Relaxed surfaces of Li2Cr2O7 (Pnma)

Miller indices refer to the conventional cell with roughly a = 10.3 Å, b = 12.8 Å, c = 5.2 Å. A slab's termination, or an adsorbate's site, needn't be the most stable one. Unless it was free, the lattice is the bulk crystal's, which may come from another functional.

A (210) slab (24 Cr, 24 Li and 84 O atoms), relaxed in r2SCAN+rVV10:
132
Lattice="5.2301 0 0 0 28.5254 0 0 0 29.2188" pbc="T T F"
O 1.734 2.76 7.295
O 0.881 17.023 7.295
O 4.461 11.044 7.662
O 3.384 25.307 7.662
Li 0.795 12.004 8.142
Li 1.82 26.267 8.142
O 4.737 3.443 8.454
O 3.109 17.706 8.454
Cr 1.087 3.216 8.648
Cr 1.528 17.479 8.648
O 0.917 13.802 8.68
O 1.698 28.065 8.68
Li 3.605 4.869 8.812
Li 4.24 19.131 8.812
O 2.158 10.99 8.942
O 0.457 25.253 8.942
Cr 3.726 10.662 9.038
Cr 4.12 24.925 9.038
O 1.797 4.604 9.186
O 0.818 18.867 9.186
O 3.962 8.943 9.311
O 3.883 23.206 9.311
O 4.42 6.3 9.743
O 3.425 20.563 9.743
O 1.359 1.979 9.868
O 1.256 16.242 9.868
Cr 1.091 0.267 9.972
Cr 1.524 14.529 9.972
O 3.095 14.25 10.071
O 4.75 28.513 10.071
O 4.408 11.496 10.229
O 3.437 25.759 10.229
Li 0.95 5.833 10.403
Cr 3.698 7.62 10.397
Li 1.665 20.095 10.403
Cr 4.148 21.883 10.397
O 2.129 7.355 10.544
O 0.486 21.618 10.544
Li 4.262 13.17 11.159
Li 3.583 27.432 11.159
O 0.782 13.983 11.319
O 1.833 28.246 11.319
O 4.336 7.933 11.828
O 3.509 22.196 11.828
O 0.803 5.11 12.182
O 1.812 19.373 12.182
O 3.396 13.123 12.894
O 4.449 27.386 12.894
Li 1.648 13.953 13.042
Li 0.967 28.215 13.042
O 3.023 5.679 13.456
O 4.823 19.941 13.456
Cr 1.457 5.398 13.611
Li 4.214 7.199 13.617
Cr 1.158 19.661 13.611
Li 3.631 21.461 13.617
O 0.847 1.488 13.724
O 1.768 15.751 13.724
O 0.451 12.988 14.217
O 2.164 27.251 14.217
O 0.731 6.689 14.301
Cr 4.109 12.711 14.303
O 1.884 20.951 14.301
Cr 3.736 26.974 14.303
O 3.823 11.01 14.554
O 4.022 25.273 14.554
O 1.208 4.034 14.665
O 1.407 18.297 14.665
Cr 1.494 2.333 14.915
O 3.346 8.355 14.918
Cr 1.121 16.595 14.915
O 4.5 22.618 14.918
O 3.066 2.055 15.002
O 4.779 16.318 15.002
O 3.462 13.556 15.495
O 4.383 27.819 15.495
Li 1.599 7.845 15.602
Cr 4.072 9.645 15.608
Li 1.016 22.108 15.602
Cr 3.774 23.908 15.608
O 0.408 9.365 15.763
O 2.207 23.628 15.763
Li 4.263 1.091 16.177
Li 3.582 15.354 16.177
O 0.781 1.921 16.324
O 1.834 16.183 16.324
O 3.418 9.934 17.037
O 4.427 24.196 17.037
O 1.721 7.11 17.391
O 0.894 21.373 17.391
O 3.397 1.061 17.9
O 4.449 15.324 17.9
Li 1.647 1.874 18.06
Li 0.968 16.137 18.06
O 4.744 7.688 18.675
O 3.101 21.951 18.675
Cr 1.083 7.424 18.822
Li 3.565 9.211 18.816
Cr 1.533 21.687 18.822
Li 4.28 23.474 18.816
O 1.793 3.547 18.989
O 0.822 17.81 18.989
O 0.48 0.794 19.148
O 2.135 15.057 19.148
Cr 4.139 0.514 19.247
Cr 3.706 14.777 19.247
O 3.974 13.065 19.351
O 3.871 27.327 19.351
O 1.805 8.744 19.476
O 0.81 23.007 19.476
O 1.347 6.1 19.908
O 1.268 20.363 19.908
O 4.412 10.44 20.033
O 3.433 24.703 20.033
Cr 1.111 4.382 20.18
Cr 1.505 18.645 20.18
O 4.773 4.054 20.277
O 3.072 18.316 20.277
Li 0.99 10.175 20.407
Li 1.625 24.438 20.407
O 3.532 1.241 20.539
O 4.313 15.504 20.539
Cr 3.702 11.827 20.571
Cr 4.143 26.09 20.571
O 2.122 11.601 20.764
O 0.494 25.863 20.764
Li 3.411 3.04 21.077
Li 4.435 17.302 21.077
O 1.846 3.999 21.557
O 0.769 18.262 21.557
O 4.349 12.283 21.924
O 3.496 26.546 21.924

A (100) slab (8 Cr, 8 Li and 28 O atoms), relaxed in r2SCAN+rVV10:
44
Lattice="5.2301 0 0 0 13.1443 0 0 0 24.1658" pbc="T T F"
O 3.476 0.791 6.924
O 3.476 5.781 6.924
O 3.944 3.286 7.88
Li 2.017 0.135 8.077
Cr 4.159 1.579 8.137
Cr 4.159 4.993 8.137
Li 2.017 6.437 8.077
O 0.485 1.219 8.253
O 0.485 5.353 8.253
O 1.638 8.057 9.014
O 1.638 11.659 9.014
O 3.347 1.107 9.464
O 3.347 5.466 9.464
O 4.684 8.017 10.467
Cr 1.035 8.249 10.482
Cr 1.035 11.468 10.482
O 4.684 11.699 10.467
Li 3.523 -0.001 11.021
Li 3.523 6.573 11.021
O 1.38 9.858 11.058
O 1.746 7.208 11.518
O 1.746 12.508 11.518
O 4.361 0.636 12.648
O 4.361 5.936 12.648
Li 0.908 0.001 13.145
O 3.995 3.286 13.108
Li 0.908 6.571 13.145
O 2.069 1.445 13.699
Cr 3.65 1.676 13.684
Cr 3.65 4.896 13.684
O 2.069 5.127 13.699
O 0.732 7.679 14.702
O 0.732 12.038 14.702
O 4.254 1.485 15.152
O 4.254 5.087 15.152
O 3.1 7.791 15.913
O 3.1 11.925 15.913
Cr 1.544 8.151 16.028
Cr 1.544 11.565 16.028
Li 4.632 6.708 16.088
Li 4.632 13.009 16.088
O 1.329 9.858 16.286
O 0.861 7.363 17.242
O 0.861 12.353 17.242

A (100) slab (8 Cr, 8 Li and 28 O atoms), relaxed in r2SCAN+rVV10:
44
Lattice="5.2301 0 0 0 13.1443 0 0 0 26.1032" pbc="T T F"
O 1.962 8.126 7.228
O 1.962 11.59 7.228
O 4.879 7.708 8.344
O 4.879 12.008 8.344
Cr 1.16 8.211 8.57
Cr 1.16 11.505 8.57
O 1.132 9.858 9.158
Li 3.652 6.78 9.359
Li 3.652 12.936 9.359
O 1.896 7.275 9.722
O 1.896 12.441 9.722
O 4.488 0.689 10.839
O 4.488 5.883 10.839
Li 1.017 6.61 11.276
Li 1.017 13.107 11.276
O 4.032 3.286 11.519
O 2.2 1.322 12.009
Cr 3.768 1.623 11.974
Cr 3.768 4.949 11.974
O 2.2 5.251 12.009
O 0.814 7.908 12.7
O 0.814 11.808 12.7
O 4.416 1.336 13.404
O 4.416 5.236 13.404
O 3.03 7.894 14.094
Cr 1.462 8.195 14.13
Cr 1.462 11.522 14.13
O 3.03 11.823 14.094
O 1.198 9.858 14.584
Li 4.213 0.038 14.827
Li 4.213 6.534 14.827
O 0.742 7.261 15.264
O 0.742 12.455 15.264
O 3.335 0.703 16.381
O 3.335 5.869 16.381
Li 1.578 0.208 16.744
Li 1.578 6.364 16.744
O 4.098 3.286 16.945
Cr 4.07 1.639 17.534
Cr 4.07 4.933 17.534
O 0.351 1.136 17.759
O 0.351 5.436 17.759
O 3.268 1.554 18.875
O 3.268 5.018 18.875

A (100) slab (16 Cr, 16 Li and 56 O atoms), relaxed in r2SCAN+rVV10 with the first 48 atoms held:
88
Lattice="5.2301 0 0 0 13.1443 0 0 0 35.2387" pbc="T T F"
O 1.84 7.245 11.489
O 1.84 12.471 11.489
O 4.455 0.673 12.676
O 4.455 5.899 12.676
Li 0.981 6.595 13.099
Li 0.981 13.121 13.099
O 4.018 3.286 13.307
O 2.158 1.345 13.797
Cr 3.73 1.633 13.781
Cr 3.73 4.939 13.781
O 2.158 5.227 13.797
O 0.875 7.937 14.476
O 0.875 11.78 14.476
O 4.355 1.365 15.226
O 4.355 5.207 15.226
O 3.072 7.917 15.906
Cr 1.5 8.205 15.922
Cr 1.5 11.512 15.922
O 3.072 11.799 15.906
O 1.213 9.858 16.395
Li 4.249 0.023 16.603
Li 4.249 6.549 16.603
O 0.775 7.245 17.026
O 0.775 12.471 17.026
O 3.39 0.673 18.213
O 3.39 5.899 18.213
Li 1.634 6.595 18.636
Li 1.634 13.121 18.636
O 3.828 3.286 18.844
O 0.457 1.345 19.333
Cr 4.115 1.633 19.317
Cr 4.115 4.939 19.317
O 0.457 5.227 19.333
O 1.74 7.937 20.012
O 1.74 11.78 20.012
O 3.49 1.365 20.763
O 3.49 5.207 20.763
O 4.773 7.917 21.442
O 4.773 11.799 21.442
Cr 1.115 8.205 21.458
Cr 1.115 11.512 21.458
O 1.403 9.858 21.931
Li 3.596 0.023 22.139
Li 3.596 6.549 22.139
O 1.84 7.245 22.562
O 1.84 12.471 22.562
O 4.455 0.673 23.749
O 4.455 5.899 23.749
O 3.563 0.781 6.937
O 3.563 5.791 6.937
O 4.017 3.286 7.861
Li 2.088 0.145 8.069
Cr 4.235 1.584 8.146
Cr 4.235 4.988 8.146
Li 2.088 6.427 8.069
O 0.562 1.232 8.277
O 0.562 5.34 8.277
O 1.698 8.057 8.972
O 1.698 11.66 8.972
O 3.415 1.13 9.474
O 3.415 5.442 9.474
O 4.752 7.97 10.437
Cr 1.096 8.244 10.44
Cr 1.096 11.472 10.44
O 4.752 11.747 10.437
Li 3.603 0.03 11.04
Li 3.603 6.542 11.04
O 1.403 9.858 11.009
O 4.019 3.286 24.23
Li 0.988 6.602 24.199
Li 0.988 13.114 24.199
O 2.137 1.397 24.802
Cr 3.711 1.672 24.799
Cr 3.711 4.9 24.799
O 2.137 5.175 24.802
O 0.8 7.702 25.765
O 0.8 12.014 25.765
O 4.313 1.485 26.267
O 4.313 5.087 26.267
O 3.177 7.804 26.961
O 3.177 11.912 26.961
Cr 1.62 8.156 27.093
Cr 1.62 11.56 27.093
Li 4.703 6.718 27.17
Li 4.703 12.999 27.17
O 1.402 9.858 27.378
O 0.947 7.353 28.302
O 0.947 12.363 28.302

A (210) slab (32 Cr, 32 Li and 112 O atoms), relaxed in r2SCAN+rVV10 with the first 72 atoms held:
176
Lattice="5.2301 0 0 0 28.5254 0 0 0 34.3211" pbc="T T F"
O 0.875 1.503 13.734
Cr 1.5 5.358 13.679
Li 4.249 7.148 13.664
O 1.74 15.765 13.734
Cr 1.115 19.621 13.679
Li 3.596 21.411 13.664
O 0.457 13.004 14.16
O 2.158 27.267 14.16
O 0.775 6.671 14.324
Cr 4.115 12.733 14.257
O 1.84 20.934 14.324
Cr 3.73 26.996 14.257
O 3.828 11.026 14.462
O 4.018 25.288 14.462
O 1.213 4.018 14.756
O 1.403 18.281 14.756
O 3.39 8.373 14.895
O 4.455 22.635 14.895
Cr 1.5 2.311 14.962
Cr 1.115 16.573 14.962
O 3.072 2.04 15.059
O 4.773 16.302 15.059
Cr 4.115 9.686 15.54
O 3.49 13.541 15.485
Cr 3.73 23.948 15.54
O 4.355 27.804 15.485
Li 1.634 7.895 15.555
Li 0.981 22.158 15.555
O 0.457 9.427 15.667
O 2.158 23.69 15.667
Li 4.249 1.049 16.233
Li 3.596 15.312 16.233
O 0.775 1.855 16.352
O 1.84 16.118 16.352
O 3.49 10 16.977
O 4.355 24.263 16.977
O 1.74 7.193 17.345
O 0.875 21.456 17.345
O 3.39 1.075 17.969
O 4.455 15.338 17.969
Li 1.634 1.881 18.088
Li 0.981 16.144 18.088
O 4.773 7.766 18.654
O 3.072 22.029 18.654
O 1.74 3.652 18.836
Cr 1.115 7.507 18.781
Li 3.596 9.298 18.766
O 0.875 17.914 18.836
Cr 1.5 21.77 18.781
Li 4.249 23.56 18.766
O 0.457 0.891 19.262
O 2.158 15.153 19.262
Cr 4.115 0.619 19.359
O 1.84 8.82 19.426
Cr 3.73 14.882 19.359
O 0.775 23.083 19.426
O 4.018 13.175 19.565
O 3.828 27.437 19.565
O 1.403 6.167 19.859
O 1.213 20.43 19.859
O 4.455 10.522 19.997
O 3.39 24.785 19.997
Cr 1.115 4.46 20.064
Cr 1.5 18.723 20.064
O 4.773 4.189 20.161
O 3.072 18.451 20.161
O 3.49 1.427 20.587
Cr 3.73 11.835 20.643
O 4.355 15.69 20.587
Cr 4.115 26.097 20.643
Li 0.981 10.044 20.657
Li 1.634 24.307 20.657
O 1.772 2.858 7.267
O 0.843 17.121 7.267
O 4.388 10.938 7.606
O 3.457 25.201 7.606
O 4.763 3.518 8.421
Li 0.622 11.993 8.407
O 3.083 17.78 8.421
Li 1.993 26.256 8.407
Cr 1.111 3.285 8.622
O 0.945 13.843 8.644
Cr 1.504 17.548 8.622
O 1.67 28.105 8.644
Li 3.621 4.93 8.797
Li 4.225 19.193 8.797
Cr 3.7 10.663 9.023
O 2.137 11.012 8.985
Cr 4.146 24.925 9.023
O 0.478 25.275 8.985
O 1.818 4.661 9.195
O 0.797 18.924 9.195
O 3.942 8.972 9.417
O 3.903 23.235 9.417
O 1.372 2.029 9.825
O 4.439 6.322 9.792
O 1.243 16.291 9.825
O 3.406 20.584 9.792
Cr 1.082 0.322 9.935
Cr 1.533 14.584 9.935
O 4.739 0.06 10.046
O 3.106 14.323 10.046
O 4.487 11.599 10.084
O 3.358 25.862 10.084
Li 0.963 5.823 10.47
Cr 3.712 7.623 10.477
Li 1.652 20.086 10.47
Cr 4.133 21.885 10.477
O 2.15 7.339 10.649
O 0.465 21.601 10.649
Li 4.262 13.223 11.117
Li 3.583 27.486 11.117
O 0.787 14.026 11.277
O 1.828 28.289 11.277
O 4.376 7.916 11.901
O 3.469 22.179 11.901
O 0.873 5.051 12.241
O 1.742 19.314 12.241
O 3.394 13.177 12.861
O 4.451 27.44 12.861
Li 1.644 13.993 12.999
Li 0.971 28.256 12.999
O 3.072 5.619 13.548
O 4.773 19.882 13.548
O 2.158 11.574 20.773
O 0.457 25.836 20.773
Li 3.586 3.199 21.322
Li 4.259 17.462 21.322
O 1.836 4.016 21.46
O 0.779 18.278 21.46
O 4.357 12.142 22.08
O 3.488 26.405 22.08
O 0.854 9.277 22.42
O 1.761 23.54 22.42
O 4.443 3.167 23.044
O 3.402 17.43 23.044
Li 0.968 3.97 23.204
Li 1.647 18.233 23.204
O 3.08 9.854 23.672
O 4.765 24.117 23.672
Cr 1.518 9.57 23.844
Cr 1.097 23.833 23.844
Li 4.267 11.37 23.851
Li 3.578 25.633 23.851
O 0.743 5.593 24.238
O 1.872 19.856 24.238
O 2.124 2.87 24.275
O 0.491 17.133 24.275
Cr 3.698 2.609 24.387
Cr 4.148 16.871 24.387
O 3.987 0.902 24.496
O 0.791 10.871 24.529
O 3.858 15.164 24.496
O 1.824 25.134 24.529
O 1.288 8.22 24.904
O 1.327 22.483 24.904
O 3.412 12.532 25.126
O 4.433 26.794 25.126
O 3.093 6.18 25.336
Cr 1.531 6.53 25.299
O 4.752 20.443 25.336
Cr 1.084 20.793 25.299
Li 1.61 12.263 25.525
Li 1.005 26.526 25.525
O 4.285 3.35 25.677
Cr 4.119 13.907 25.699
O 3.56 17.613 25.677
Cr 3.726 28.17 25.699
Li 4.608 5.2 25.914
O 0.467 13.675 25.901
Li 3.237 19.462 25.914
O 2.148 27.938 25.901
O 0.842 6.255 26.715
O 1.773 20.518 26.715
O 4.387 0.072 27.054
O 3.459 14.335 27.054
